Relaxed structures: amorphous SiO2/HfO2 with an oxide layer of 75% Gd and 25% Nd

Each slab has the added oxide between SiO2 below and HfO2 above. Learned potentials melted, quenched and relaxed it. DFT then relaxed only its middle, for up to 12 steps.

A slab (Gd6Hf24Nd2O108Si24), relaxed in r2SCAN:
164
Lattice="10.5 0 0 0 10.5 0 0 0 29" pbc="T T F"
O 7.549 8.555 5.061
O 9.002 6.321 5.243
O 10.416 8.448 5.198
O 5.518 10.246 5.406
O 6.22 2.295 5.593
Si 8.935 7.883 5.603
O 3.552 1.296 5.703
O 8.865 1.651 5.786
O 2.268 9.375 5.814
O 0.997 1.225 5.931
O 2.024 6.709 5.855
O 0.493 4.634 6.001
Si 5.123 1.172 6.083
O 8.237 4.099 6.053
Si 1.264 8.144 6.102
Si 6.49 9.203 6.14
Si 2.34 0.419 6.337
Si 7.66 2.62 6.305
Si 9.44 5.14 6.271
Si 1.809 5.321 6.721
Si 10.136 1.412 6.756
O 3.163 4.462 7.024
O 5.609 8.139 6.996
O 8.773 8.165 7.211
O 7.305 10.165 7.188
O 9.89 0.076 7.635
O 5.156 1.197 7.721
O 9.471 5.821 7.748
O 0.75 8.021 7.651
O 10.246 2.674 7.785
O 2.434 0.303 7.947
O 7.465 2.416 7.909
Si 8.641 9.618 7.913
O 1.423 5.681 8.274
O 5.323 3.706 8.421
Si 4.047 4.688 8.416
O 4.529 6.225 8.427
Si 0.167 6.698 8.447
Si 5.025 7.752 8.472
Si 6.013 2.256 8.618
O 3.753 8.69 8.888
Si 2.974 10.041 9.262
Si 10.434 2.424 9.427
O 8.274 9.485 9.481
O 6.181 7.898 9.587
O 1.482 2.751 9.756
O 3.3 4.521 9.842
O 10.273 7.274 9.87
O 9.402 3.441 10.125
O 1.678 9.646 10.098
O 10.233 0.967 10.17
O 6.123 1.815 10.151
O 3.898 0.427 10.295
Si 7.15 8.841 10.459
Si 2.096 3.915 10.725
Si 5.302 0.746 11.041
Si 0.519 10.306 11.001
O 0.832 4.885 11.107
O 8.822 5.803 11.183
O 6.235 9.937 11.221
Si 9.742 4.507 11.306
Si 9.512 7.371 11.326
O 10.146 9.07 11.541
O 7.928 8.013 11.617
O 2.642 3.326 12.104
O 1.239 0.266 12.416
O 4.993 1.318 12.527
O 9.488 3.757 12.718
O 10.146 7.072 12.82
Gd 2.711 1.632 13.292
Gd 0.698 8.737 13.692
O 7.105 3.207 13.81
Si 8.632 3.711 14.094
Nd 8.185 7.536 14.206
O 9.321 9.537 14.303
Hf 5.744 1.897 14.364
O 4.208 0.268 14.829
O 4.103 2.956 14.84
O 8.601 5.228 14.783
O 9.487 2.837 15.14
O 4.597 5.871 15.087
O 1.682 0.89 15.37
O 10.285 7.297 15.402
O 2.529 8.789 15.421
O 6.973 1.185 15.658
Si 2.93 10.371 15.73
Nd 9.325 0.657 15.76
O 6.753 8.254 15.935
Hf 3.57 4.479 15.951
O 1.622 4.951 15.961
Gd 4.61 7.681 16.043
Hf 10.106 5.572 16.16
O 3.085 10.362 17.364
O 8.533 6.25 17.488
O 3.216 6.488 17.59
O 3.018 3.487 17.712
O 5.536 3.623 17.686
O 8.234 10.215 17.667
O 0.274 10.327 17.672
O 8.172 3.413 17.826
Gd 1.62 8.479 17.828
Gd 1.64 1.642 17.92
Gd 6.866 1.579 17.916
O 0.342 3.552 17.892
O 0.486 6.541 17.878
O 5.815 6.795 17.895
O 5.597 10.074 17.866
Hf 6.977 8.631 17.978
Hf 7.048 5.01 18.245
Hf 1.771 5.016 18.358
O 3.254 8.527 19.32
Hf 9.571 10.261 19.33
O 3.234 1.523 19.417
Hf 9.504 3.235 19.407
Hf 4.36 3.282 19.383
Hf 9.589 6.713 19.408
Hf 4.403 6.792 19.409
O 8.445 8.38 19.361
Hf 4.32 10.28 19.38
O 8.476 1.475 19.505
O 3.224 5.043 19.743
O 0.431 1.535 19.8
O 5.657 1.595 19.809
O 8.403 5.053 19.76
O 0.422 8.504 19.776
O 5.745 8.494 19.844
O 5.741 5.032 19.851
O 0.47 5.057 19.917
O 4.554 3.283 21.49
O 9.806 3.286 21.48
O 4.555 6.78 21.489
O 9.806 6.778 21.479
O 4.559 10.279 21.488
O 9.81 10.278 21.479
O 1.834 3.274 21.681
O 7.081 3.279 21.685
O 1.834 6.774 21.684
O 7.083 6.777 21.685
O 1.836 10.275 21.678
O 7.084 10.277 21.68
Hf 0.724 1.524 21.963
Hf 5.971 1.527 21.973
Hf 0.72 5.025 21.966
Hf 5.969 5.028 21.975
Hf 0.723 8.523 21.964
Hf 5.972 8.528 21.973
Hf 3.304 3.273 23.074
Hf 8.559 3.278 23.067
Hf 3.306 6.773 23.074
Hf 8.56 6.776 23.068
Hf 3.306 10.274 23.071
Hf 8.56 10.276 23.065
O 4.602 1.527 23.445
O 9.854 1.53 23.433
O 4.599 5.028 23.448
O 9.852 5.03 23.441
O 4.601 8.526 23.445
O 9.854 8.526 23.436
O 2.159 1.522 23.495
O 7.414 1.526 23.495
O 2.158 5.022 23.497
O 7.412 5.027 23.498
O 2.159 8.525 23.495
O 7.413 8.529 23.496

A slab (Gd6Hf24Nd2O108Si24), relaxed in r2SCAN:
164
Lattice="10.5 0 0 0 10.5 0 0 0 29" pbc="T T F"
O 5.884 4.93 5.144
O 6.747 2.186 5.23
O 7.482 9.965 5.296
O 4.007 6.961 5.428
O 6.456 7.503 5.442
O 4.28 2.982 5.593
O 2.08 8.963 5.636
O 2.395 1.121 5.712
Si 5.82 3.424 5.8
O 1.711 3.65 5.796
O 1.597 6.34 5.766
Si 5.43 6.338 5.871
Si 7.099 0.85 6.096
Si 2.645 7.499 6.118
Si 7.484 8.54 6.108
Si 2.865 2.581 6.233
O 9.919 5.189 6.215
O 8.898 7.745 6.155
Si 1.023 4.974 6.407
Si 1.762 10.338 6.467
O 0.201 0.15 6.796
O 5.765 0.5 6.996
Si 9.241 6.435 7.045
O 8.332 1.097 7.116
O 6.34 3.605 7.341
O 5.428 6.012 7.487
O 7.943 5.783 7.736
O 2.886 7.628 7.722
O 7.07 8.876 7.656
O 3.097 2.569 7.832
Si 9.657 0.679 7.927
O 2.472 10.2 7.911
O 1.308 4.886 8.009
Si 6.574 5.019 8.123
O 10.321 6.966 8.166
Si 6.027 9.979 8.247
Si 3.154 8.936 8.644
O 10.076 2.051 8.721
O 4.735 9.194 8.774
Si 0.423 5.71 9.094
O 9.57 10.074 9.09
Si 3.604 2.612 9.347
O 5.165 2.197 9.414
O 6.72 0.248 9.495
O 9.781 4.628 9.631
O 6.214 5.005 9.677
Si 9.476 3.009 9.866
O 3.631 4.108 9.998
O 7.873 2.683 10.05
O 2.551 8.557 10.114
Si 6.511 1.7 10.236
O 2.544 1.791 10.254
O 1.341 6.174 10.364
O 4.09 6.529 10.446
Si 4.829 5.089 10.526
Si 9.721 10.016 10.733
Si 2.626 7.11 10.842
O 0.667 0.207 11.14
O 0.042 2.773 11.129
O 9.719 8.433 11.114
Si 1.323 1.659 11.361
O 8.555 0.277 11.497
O 5.963 1.582 11.75
O 5.265 4.656 11.999
O 9.138 6.166 12.364
O 2.572 7.091 12.476
Si 9.01 7.792 12.464
O 7.42 8.073 12.647
Gd 0.117 4.63 12.739
O 1.961 2.122 12.756
Gd 6.89 10.263 12.828
Gd 4.213 2.903 12.979
Nd 7.002 5.366 13.567
O 3.117 4.795 13.711
Si 3.466 6.382 13.7
O 9.802 8.373 13.745
O 8.927 3.946 13.764
O 4.968 6.936 13.87
O 5.122 10.467 14.332
O 5.727 3.342 14.418
O 7.733 0.807 14.529
O 0.656 5.366 14.813
O 2.805 6.847 15.137
O 10.461 1.372 15.17
O 2.946 2.687 15.346
Nd 0.683 7.847 15.337
O 2.24 9.606 15.325
Gd 4.391 8.662 15.47
Si 8.921 1.003 15.59
Hf 1.895 1.039 15.7
Gd 5.693 1.57 15.675
Gd 9.496 4.279 15.828
O 7.87 5.838 15.753
Hf 2.475 4.591 15.883
O 8.36 2.364 16.39
O 8.87 10.213 16.576
O 3.838 0.415 16.919
O 0.934 4.153 17.194
O 3.758 4.849 17.252
O 6.36 8.024 17.434
O 3.767 8.122 17.521
O 1.245 0.761 17.56
O 0.998 8.295 17.571
O 6.333 4.346 17.737
Hf 7.403 6.19 17.685
O 6.601 0.97 17.771
Hf 2.587 9.63 17.993
Hf 7.744 9.485 18.088
Hf 7.64 2.886 18.239
O 8.87 4.739 18.154
O 8.786 7.6 18.222
O 9.393 2.456 19.039
Hf 4.699 4.566 19.033
O 4.078 2.642 19.079
Hf 0.208 4.258 19.076
Hf 5.085 0.997 19.249
Hf 4.956 7.868 19.206
Hf 10.476 8.028 19.219
Hf 0.168 0.954 19.276
O 9.31 9.891 19.263
O 6.414 6.263 19.523
O 3.949 9.787 19.46
O 0.728 6.149 19.587
O 3.856 6.28 19.555
O 1.266 2.666 19.739
O 6.494 9.61 19.672
O 1.304 9.668 19.707
O 6.543 2.532 19.797
O 0.028 0.933 21.332
O 5.279 0.931 21.334
O 0.024 4.421 21.343
O 5.275 4.42 21.336
O 0.026 7.92 21.332
O 5.277 7.921 21.33
O 2.552 0.924 21.523
O 7.802 0.927 21.53
O 2.549 4.42 21.536
O 7.8 4.424 21.539
O 2.548 7.918 21.521
O 7.8 7.925 21.527
Hf 1.432 2.671 21.822
Hf 6.684 2.675 21.824
Hf 1.432 6.168 21.821
Hf 6.684 6.173 21.819
Hf 1.437 9.671 21.809
Hf 6.687 9.675 21.817
Hf 4.018 0.92 22.914
Hf 9.272 0.925 22.917
Hf 4.02 4.419 22.919
Hf 9.268 4.423 22.925
Hf 4.017 7.918 22.909
Hf 9.268 7.924 22.914
O 0.06 2.671 23.296
O 2.869 2.666 23.348
O 5.308 2.673 23.293
O 0.059 6.176 23.293
O 2.87 6.174 23.345
O 5.308 6.172 23.286
O 8.119 6.179 23.347
O 0.06 9.675 23.276
O 2.869 9.669 23.334
O 5.308 9.672 23.281
O 8.121 9.674 23.345
O 8.12 2.673 23.353

A slab (Gd6Hf24Nd2O108Si24), relaxed in r2SCAN:
164
Lattice="10.5 0 0 0 10.5 0 0 0 29" pbc="T T F"
O 0.84 8.941 5.036
O 9.098 7.178 5.278
O 3.725 9.862 5.299
O 5.346 7.885 5.355
O 8.989 4.465 5.54
O 6.382 10.398 5.489
O 1.665 0.791 5.602
O 8.192 1.866 5.695
O 4.191 5.452 5.731
Si 2.143 9.735 5.74
O 2.261 3.598 5.767
O 6.791 5.821 5.755
Si 9.937 8.491 5.815
Si 5.168 9.394 5.922
O 8.937 9.77 5.904
Si 8.383 5.905 6.025
Si 7.77 0.373 6.203
Si 5.375 6.476 6.153
Si 1.586 2.216 6.365
Si 9.028 3.075 6.392
O 0.037 2.566 6.571
Si 2.922 4.879 6.559
O 1.899 6.135 6.798
O 2.336 8.826 7.101
O 10.449 7.977 7.269
O 8.534 5.994 7.65
Si 1.474 7.513 7.577
O 5.347 9.317 7.551
O 7.542 0.557 7.799
O 2.355 1.893 7.751
O 5.153 6.781 7.75
O 8.458 3.424 7.89
O 3.437 4.273 7.989
Si 5.214 8.133 8.666
Si 2.932 2.97 8.805
Si 8.52 4.809 8.76
O 1.571 6.8 9.044
O 6.604 7.642 9.32
Si 8.019 0.524 9.363
O 10.023 5.016 9.549
O 9.622 0.12 9.569
O 1.819 3.921 9.676
O 3.874 2.172 9.792
Si 1.094 5.39 9.794
O 4.204 8.546 9.84
O 7.57 4.985 10.002
O 7.645 1.875 10.149
O 9.185 8.102 10.15
O 7.259 9.845 10.237
Si 7.595 8.251 10.364
Si 9.997 9.45 10.66
O 0.99 8.883 10.791
O 1.147 6.044 11.306
O 3.784 0.13 11.441
Si 4.061 1.746 11.352
Si 4.034 9.031 11.395
Si 7.152 2.198 11.682
O 5.53 2.272 11.747
O 7.435 7.437 11.791
Si 1.375 7.632 11.834
Gd 8.783 5.316 11.882
O 2.949 8.017 12.05
O 9.492 9.918 12.135
O 3.031 2.536 12.278
O 5.337 8.793 12.327
O 7.923 3.414 12.368
O 7.381 0.874 12.596
Si 6.511 7.967 13.05
O 0.49 7.623 13.134
Si 8.425 10.378 13.26
O 7.505 9.066 13.788
Si 2.691 2.78 13.87
O 1.111 2.918 13.955
O 8.983 5.625 14.046
O 6.073 6.736 13.951
O 3.543 4.06 14.493
O 8.986 0.48 14.633
O 3.358 1.485 14.683
Gd 0.326 6.532 15.04
Gd 10.173 2.425 15.421
Nd 4.2 6.213 15.393
O 2.487 7.724 15.411
Gd 5.159 2.57 15.529
Gd 7.622 6.151 15.73
Nd 2.716 9.952 15.944
O 9.277 7.739 15.969
O 5.944 4.575 16.138
Gd 7.916 9.548 16.146
O 6.143 0.758 16.235
O 0.168 4.508 16.197
O 0.861 0.809 16.28
O 6.204 7.888 16.285
O 4.441 2.616 17.679
O 9.633 2.492 17.779
O 4.414 6.186 17.8
O 4.351 9.658 17.809
O 9.611 9.662 17.937
O 1.64 6.22 17.975
O 1.685 9.537 18.026
O 1.64 2.691 18.121
O 6.899 2.681 18.091
O 6.988 6.104 18.057
O 9.677 6.197 18.087
Hf 5.701 0.891 18.241
Hf 0.386 4.432 18.187
O 6.936 9.634 18.17
Hf 0.427 0.906 18.278
Hf 5.718 4.407 18.256
Hf 5.671 7.883 18.267
Hf 0.292 7.888 18.406
Hf 8.328 2.615 19.502
Hf 3.057 2.669 19.49
Hf 3.007 6.147 19.462
Hf 3.068 9.643 19.525
O 4.174 0.923 19.637
O 4.184 4.389 19.591
Hf 8.315 6.114 19.581
Hf 8.342 9.689 19.613
O 9.432 4.312 19.653
O 4.149 7.896 19.679
O 9.457 0.909 19.781
O 1.684 0.843 19.947
O 9.433 7.941 19.857
O 6.924 0.898 19.967
O 6.917 4.428 19.978
O 1.691 4.473 19.957
O 6.905 7.849 19.962
O 1.626 7.885 19.98
O 2.82 2.646 21.636
O 8.069 2.657 21.627
O 8.072 6.143 21.627
O 2.822 6.152 21.634
O 2.818 9.648 21.635
O 8.067 9.645 21.627
O 5.543 2.65 21.822
O 0.295 2.65 21.822
O 5.545 6.149 21.82
O 0.298 6.151 21.827
O 0.292 9.65 21.821
O 5.541 9.65 21.823
Hf 1.412 0.899 22.118
Hf 6.658 0.9 22.11
Hf 1.415 4.399 22.118
Hf 6.666 4.399 22.113
Hf 1.414 7.901 22.12
Hf 6.661 7.9 22.11
Hf 4.08 2.648 23.218
Hf 9.327 2.649 23.211
Hf 4.082 6.148 23.216
Hf 9.327 6.147 23.213
Hf 4.077 9.648 23.218
Hf 9.325 9.648 23.21
O 2.786 0.898 23.589
O 5.228 0.899 23.642
O 8.035 0.901 23.576
O 10.475 0.899 23.64
O 2.791 4.401 23.588
O 5.233 4.398 23.64
O 8.038 4.401 23.588
O 10.48 4.397 23.642
O 2.788 7.901 23.591
O 5.231 7.898 23.639
O 8.037 7.896 23.579
O 10.477 7.901 23.643

A slab (Gd6Hf24Nd2O108Si24), relaxed in r2SCAN:
164
Lattice="10.5 0 0 0 10.5 0 0 0 29" pbc="T T F"
O 9.739 0.756 5.031
O 1.187 9.284 5.16
O 8.251 6.157 5.442
O 9.006 8.667 5.358
O 8.738 3.546 5.457
Si 10.173 9.781 5.617
O 2.245 6.961 5.817
O 3.973 8.956 5.76
O 6.047 0.08 5.875
Si 9.345 2.083 5.941
O 5.645 2.652 5.967
O 3.972 4.904 5.966
O 6.487 8.022 6.029
Si 2.411 8.58 6.032
Si 8.047 7.609 6.155
Si 8.325 4.835 6.379
Si 5.438 9.182 6.435
O 3.032 2.526 6.485
O 0.265 2.458 6.607
Si 4.377 3.445 6.599
Si 6.451 1.424 6.679
Si 2.793 5.747 6.746
O 8.058 1.578 6.801
Si 1.647 2.975 7.24
O 1.712 4.614 7.217
O 6.914 4.845 7.226
O 10.213 9.863 7.238
O 9.506 5.06 7.492
O 2.159 9.079 7.568
O 8.411 7.379 7.764
O 3.34 6.514 8.058
O 5.422 9.258 8.078
O 5.941 1.275 8.212
O 4.755 3.789 8.159
O 0.404 7.352 8.161
Si 0.667 8.96 8.182
Si 9.608 6.411 8.39
Si 6.05 4.673 8.607
O 1.731 2.239 8.669
Si 6.042 10.396 9.065
O 9.829 1.313 9.505
O 5.292 5.89 9.48
O 7.599 10.209 9.495
Si 3.693 6.267 9.611
O 6.974 3.973 9.708
O 1.008 9.403 9.694
Si 0.731 2.023 9.931
O 9.584 6.316 10.031
O 3.243 7.707 10.248
O 5.049 10.482 10.332
Si 8.641 0.611 10.411
O 0.604 3.572 10.472
O 2.779 5.179 10.466
Si 2.011 8.654 10.741
O 7.793 1.87 10.95
O 1.385 1.229 11.126
Si 7.098 3.293 11.176
Si 1.684 4.374 11.402
Si 10.251 6.711 11.467
O 0.919 7.806 11.569
O 2.847 9.692 11.694
Si 4.497 9.889 11.706
O 9.149 10.295 11.682
O 5.657 2.863 11.856
O 0.559 5.409 12.104
O 7.895 4.21 12.203
O 5.309 8.74 12.387
O 2.269 3.535 12.649
O 9.12 6.976 12.6
O 4.5 0.665 12.815
Gd 2.154 1.339 12.998
Si 5.571 1.906 13.164
Gd 9.333 4.649 13.629
O 6.96 1.296 13.742
Gd 8.939 0.107 13.796
O 0.308 1.321 14.123
Si 9.045 7.663 14.151
O 7.731 8.569 14.321
O 10.288 8.704 14.327
O 4.882 2.646 14.425
Nd 5.365 9.057 14.611
O 3.27 8.485 14.931
O 9.29 6.353 15.065
O 8.797 3.313 15.171
Nd 1.442 7.687 15.705
Gd 3.415 3.594 15.781
Gd 6.882 2.424 15.911
O 5.623 0.321 16.095
Gd 10.48 2.192 16.11
O 2.003 5.32 16.088
O 8.706 0.815 16.299
O 5.465 4.283 16.442
O 2.244 1.66 16.532
O 0.843 9.158 17.627
O 7.763 3.826 17.762
O 0.209 6.592 17.797
O 0.194 3.955 17.899
O 7.174 6.367 17.939
O 3.743 6.546 17.873
O 3.697 9.314 17.872
O 3.478 4.025 17.98
O 7.247 9.245 17.954
Hf 5.451 10.394 17.978
Hf 2.119 0.285 18.11
O 0.124 1.113 18.113
Hf 1.903 5.409 18.14
Hf 5.362 5.35 18.084
Hf 9.02 5.453 18.183
Hf 8.698 0.264 18.252
O 6.882 1.362 18.34
O 4.144 1.283 18.572
Hf 0.319 8.12 19.339
Hf 3.72 8 19.438
Hf 0.205 2.701 19.505
Hf 3.546 2.852 19.548
Hf 7.39 2.953 19.471
Hf 7.195 7.893 19.452
O 1.965 6.908 19.603
O 9.015 6.926 19.594
O 1.931 1.66 19.664
O 8.926 1.695 19.749
O 5.506 3.947 19.729
O 5.447 6.847 19.701
O 9.136 9.445 19.798
O 1.891 4.183 19.935
O 9.002 4.272 19.927
O 5.493 9.396 19.901
O 2.004 9.457 19.917
O 0.224 3.033 21.563
O 3.749 3.033 21.565
O 7.237 3.031 21.568
O 0.239 8.283 21.561
O 3.759 8.285 21.558
O 7.249 8.282 21.563
O 0.24 0.311 21.754
O 3.744 0.312 21.752
O 7.243 0.312 21.761
O 0.241 5.559 21.761
O 3.747 5.56 21.762
O 7.243 5.561 21.767
Hf 1.992 4.452 22.045
Hf 1.993 9.702 22.038
Hf 5.495 9.698 22.042
Hf 8.991 9.697 22.044
Hf 5.495 4.447 22.054
Hf 8.989 4.446 22.051
Hf 0.236 1.784 23.146
Hf 3.741 1.783 23.146
Hf 0.245 7.036 23.147
Hf 3.75 7.038 23.146
Hf 7.239 1.784 23.154
Hf 7.247 7.038 23.153
O 1.983 3.083 23.513
O 5.489 3.08 23.531
O 8.982 3.081 23.529
O 2 8.336 23.51
O 5.5 8.334 23.521
O 8.996 8.333 23.524
O 1.99 0.643 23.564
O 5.486 0.638 23.569
O 8.992 0.638 23.571
O 1.996 5.896 23.57
O 5.494 5.892 23.578
O 8.998 5.89 23.575

A slab (Gd6Hf24Nd2O108Si24), relaxed in r2SCAN:
164
Lattice="10.5 0 0 0 10.5 0 0 0 29" pbc="T T F"
O 8.508 2.124 5.228
O 8 7.351 5.238
O 0.157 7.94 5.195
O 2.84 7.321 5.278
O 0.565 1.267 5.382
O 5.411 6.386 5.442
O 2.162 9.77 5.392
O 5.884 2.443 5.467
O 3.276 1.653 5.598
O 7.429 4.682 5.596
O 9.048 9.944 5.593
Si 1.643 8.293 5.775
Si 9.2 8.319 5.844
Si 9.534 1 5.86
Si 7.337 3.072 5.901
Si 6.974 6.236 5.914
Si 1.981 0.748 6.007
Si 3.934 6.487 6.137
Si 4.66 1.943 6.417
O 3.195 5.057 6.362
O 4.979 0.571 7.232
O 9.196 7.953 7.447
O 1.437 8.235 7.372
O 9.583 1.3 7.464
O 7.467 2.858 7.509
O 4.41 3.12 7.506
O 7.012 6.582 7.515
Si 3.121 4.091 7.65
O 4.149 7.168 7.579
O 1.915 0.639 7.653
O 1.792 3.168 7.782
O 7.395 0.229 8.079
Si 8.22 1.629 8.267
Si 5.835 0.018 8.486
Si 8.152 7.243 8.476
Si 1.863 1.843 8.744
O 5.433 9.012 8.784
O 3.682 4.761 8.963
Si 1.56 7.949 8.952
Si 4.269 7.949 8.976
O 8.919 6.045 9.28
O 1.848 6.37 9.299
O 2.913 8.793 9.338
O 0.6 1.917 9.719
O 7.579 8.153 9.695
O 8.563 1.811 9.807
O 3.071 2.108 9.788
O 5.668 0.882 9.872
Si 3.125 5.726 10.103
O 0.405 8.198 10.067
O 4.33 6.833 10.167
Si 9.898 1.526 10.669
Si 8.883 5.712 10.86
O 8.285 4.238 11.046
O 10.192 0.039 11.184
Si 3.167 2.982 11.179
O 2.828 4.597 11.237
Si 7.236 8.113 11.319
Si 5.662 1.427 11.393
O 10.376 5.944 11.54
Si 0.681 7.419 11.53
O 4.752 2.808 11.597
O 7.955 6.7 11.773
O 5.748 8.203 11.833
O 7.093 1.938 11.944
O 2.22 7.351 11.934
O 9.683 2.407 12.043
O 8.024 9.358 12.014
Si 8.156 3.123 12.24
O 2.336 2.258 12.327
O 4.966 0.405 12.437
Si 9.541 9.691 12.418
O 10.34 8.29 12.622
Nd 3.893 8.826 12.86
O 7.939 3.819 13.629
O 9.724 0.069 13.734
Gd 0.76 1.773 13.848
Gd 4.039 1.877 14.023
O 2.589 0.19 14.078
Gd 9.361 5.4 14.304
O 10.413 3.518 14.811
O 2.587 3.217 14.878
O 4.368 8.963 15.204
O 7.484 0.753 15.606
O 0.551 5.845 15.7
O 7.605 8.61 15.738
O 7.993 5.876 15.81
O 0.956 8.768 15.76
Gd 9.47 9.893 15.849
Hf 2.495 9.905 15.948
O 0.792 0.997 16.078
O 4.513 0.973 16.05
Hf 1.366 4.083 16.119
Hf 6.083 9.883 16.089
Nd 7.874 2.331 17.101
Hf 7.791 7.087 17.261
O 2.59 5.445 17.374
O 10.211 3.357 17.54
Gd 0.805 7.054 17.541
O 5.754 3.16 17.622
O 9.461 8.441 17.635
O 5.954 8.452 17.617
O 2.487 2.911 17.731
O 2.718 8.421 17.665
O 2.587 0.437 17.764
Gd 4.319 6.858 17.873
O 6.271 0.504 17.966
O 9.361 0.647 18.024
Hf 4.35 1.669 18.014
Hf 0.811 1.599 18.082
O 6.395 5.902 18.179
O 9.145 5.98 18.324
Hf 2.567 4.351 19.245
Hf 5.942 4.309 19.272
Hf 9.785 4.419 19.287
Hf 5.933 9.524 19.341
Hf 9.688 9.519 19.31
Hf 2.584 9.571 19.332
O 0.965 5.51 19.386
O 4.295 0.273 19.514
O 4.231 5.443 19.51
O 0.87 0.239 19.55
O 7.859 3.419 19.561
O 4.318 2.941 19.741
O 0.819 8.29 19.716
O 7.805 8.712 19.748
O 0.849 2.951 19.795
O 4.343 8.254 19.772
O 2.585 4.222 21.413
O 6.082 4.229 21.41
O 9.583 4.223 21.408
O 2.586 9.47 21.412
O 6.083 9.478 21.408
O 9.58 9.473 21.409
O 2.583 1.693 21.605
O 6.082 1.701 21.603
O 9.584 1.696 21.605
O 2.583 6.943 21.606
O 9.583 6.946 21.599
O 6.083 6.951 21.609
Hf 0.834 2.81 21.894
Hf 4.332 2.813 21.894
Hf 7.833 2.814 21.891
Hf 0.833 8.059 21.891
Hf 4.331 8.062 21.896
Hf 7.834 8.064 21.892
Hf 2.582 0.224 22.996
Hf 6.082 0.227 22.993
Hf 9.581 0.225 22.994
Hf 2.582 5.473 22.998
Hf 6.082 5.477 22.997
Hf 9.582 5.476 22.991
O 0.832 1.371 23.423
O 4.332 1.373 23.42
O 7.831 1.375 23.418
O 0.833 4.18 23.365
O 4.334 4.181 23.369
O 7.833 4.182 23.365
O 0.83 6.622 23.42
O 4.33 6.623 23.424
O 7.836 6.624 23.419
O 0.831 9.43 23.363
O 4.334 9.431 23.369
O 7.833 9.432 23.367

A slab (Gd6Hf24Nd2O108Si24), relaxed in r2SCAN:
164
Lattice="10.5 0 0 0 10.5 0 0 0 30" pbc="T T F"
O 2.934 7.616 5.41
O 2.021 5.082 5.564
O 2.283 10.496 5.778
O 10.009 3.853 5.929
O 4.697 5.555 5.968
Si 3.159 6.142 6.094
O 1.854 2.555 6.184
O 7.084 4.106 6.185
Si 2.674 8.983 6.292
Si 1.091 3.98 6.362
O 6.705 0.15 6.543
O 4.266 1.364 6.75
O 9.384 10.019 6.739
Si 2.622 1.268 6.762
Si 8.585 3.684 6.776
Si 6.032 5.204 6.858
O 4.204 9.258 6.87
Si 5.177 0.056 7.149
O 8.49 2.088 7.119
O 6.965 6.523 7.112
O 1.292 8.655 7.124
Si 8.154 0.487 7.27
O 9.471 7.399 7.342
Si 10.236 8.835 7.535
O 2.877 6.383 7.681
O 1.141 4.42 7.928
O 8.774 4.814 7.956
Si 8.352 6.4 7.974
O 2.164 1.002 8.322
O 5.543 4.683 8.332
Si 2.068 5.465 8.745
O 5.476 10.496 8.712
O 8.065 0.122 8.848
O 10.206 9.215 9.116
O 8.08 6.644 9.51
O 3.264 4.798 9.638
Si 4.869 4.845 9.749
O 1.096 6.182 9.829
Si 2.406 1.116 9.921
Si 8.903 9.754 9.943
Si 4.871 10.199 10.181
O 3.234 10.264 10.264
O 3.357 2.305 10.486
O 5.546 3.57 10.547
O 5.369 6.169 10.485
O 1.07 1.368 10.748
O 5.209 8.745 10.699
O 7.972 8.703 10.654
O 9.169 2.669 10.902
O 5.459 0.902 11.117
Si 8.257 7.054 11.104
O 9.523 0.044 11.234
Si 4.726 2.349 11.338
Si 10.128 1.55 11.441
Si 0.708 6.499 11.38
Si 5.451 7.401 11.519
O 9.867 7.403 11.474
O 8.224 5.52 11.724
Gd 7.53 3.614 11.899
O 1.792 7.591 11.958
O 6.889 7.427 12.267
O 0.754 5.255 12.41
O 4.351 7.158 12.644
O 4.948 2.795 12.834
O 10.283 1.571 13.1
Si 2.873 7.436 13.186
Gd 0.177 9.275 13.315
O 7.647 2.261 13.68
Si 1.362 5.01 13.943
O 2.72 8.867 13.873
O 2.045 3.592 14.035
O 8.667 10.29 14.022
Si 8.919 1.379 14.146
O 2.456 6.226 14.152
O 9.705 7.743 14.352
Nd 7.247 8.473 14.445
O 5.688 10.168 14.489
Gd 5.4 1.767 14.734
O 3.421 0.89 15.015
O 0.743 10.254 15.143
Gd 1.465 1.874 15.202
O 0.296 5.208 15.164
Hf 3.973 9.455 15.395
O 5.17 7.788 15.495
O 9.497 1.921 15.55
O 7.837 6.507 15.801
Hf 9.734 6.672 16.019
O 2.474 8.818 16.739
O 6.586 1.288 16.771
O 5.001 4.42 16.86
Gd 5.981 6.358 16.9
O 9.744 8.507 16.92
Hf 0.747 9.806 17.068
O 1.078 1.297 17.326
O 4.607 9.96 17.383
O 3.94 2.104 17.471
O 7.144 9.266 17.56
Gd 8.911 1.857 17.66
O 7.471 3.787 17.821
Si 6.109 10.497 17.785
Hf 5.673 2.88 18.022
O 9.623 6.436 18.225
Nd 3.206 4.985 18.366
O 1.881 6.91 18.445
O 4.6 6.92 18.645
O 9.601 10.399 18.578
O 9.829 3.541 18.65
Hf 8.606 8.393 18.737
Hf 3.266 8.509 18.664
Hf 2.687 1.428 18.816
O 1.9 3.243 18.772
O 7.225 6.724 18.916
O 1.823 10.015 18.984
O 6.251 0.911 19.148
Hf 8.467 4.982 19.097
O 4.907 3.753 19.6
O 4.863 9.207 19.782
O 10.176 8.44 20.08
Hf 0.557 3.453 20.229
Hf 0.86 6.807 20.169
Hf 5.801 7.454 20.311
Hf 0.084 10.493 20.423
O 3.916 1.215 20.52
O 2.026 5.07 20.457
O 7.38 8.917 20.452
O 1.424 1.599 20.553
O 2.58 8.056 20.58
O 9.393 1.646 20.686
O 7.385 4.437 20.722
O 9.875 5.215 20.658
Hf 5.527 0.025 21.249
O 4.712 5.737 21.441
Hf 5.577 3.775 21.498
O 6.43 1.944 21.745
O 7.081 6.832 21.86
O 5.043 8.351 22.054
O 1.516 10.159 22.053
O 1.151 3.515 22.178
O 1.369 6.775 22.192
O 9.526 10.134 22.176
Hf 2.727 1.523 22.315
Hf 8.366 5.203 22.432
O 9.412 6.993 22.43
Hf 8.333 1.38 22.467
O 3.775 3.341 22.467
Hf 2.67 5.136 22.492
Hf 2.958 8.56 22.501
O 9.021 3.299 22.671
O 3.954 10.484 22.739
Hf 8.029 8.503 22.837
O 7.026 10.296 22.835
O 6.457 4.716 23.212
Hf 5.583 6.58 23.291
O 3.588 6.726 23.553
Hf 0.334 10.233 23.765
Hf 0.158 3.348 23.872
Hf 0.273 6.886 23.891
O 1.546 1.565 23.977
O 1.627 8.611 24.131
O 9.542 1.383 24.159
O 1.539 4.99 24.201
O 9.562 5.174 24.212
O 6.859 7.706 24.242
O 9.6 8.643 24.316
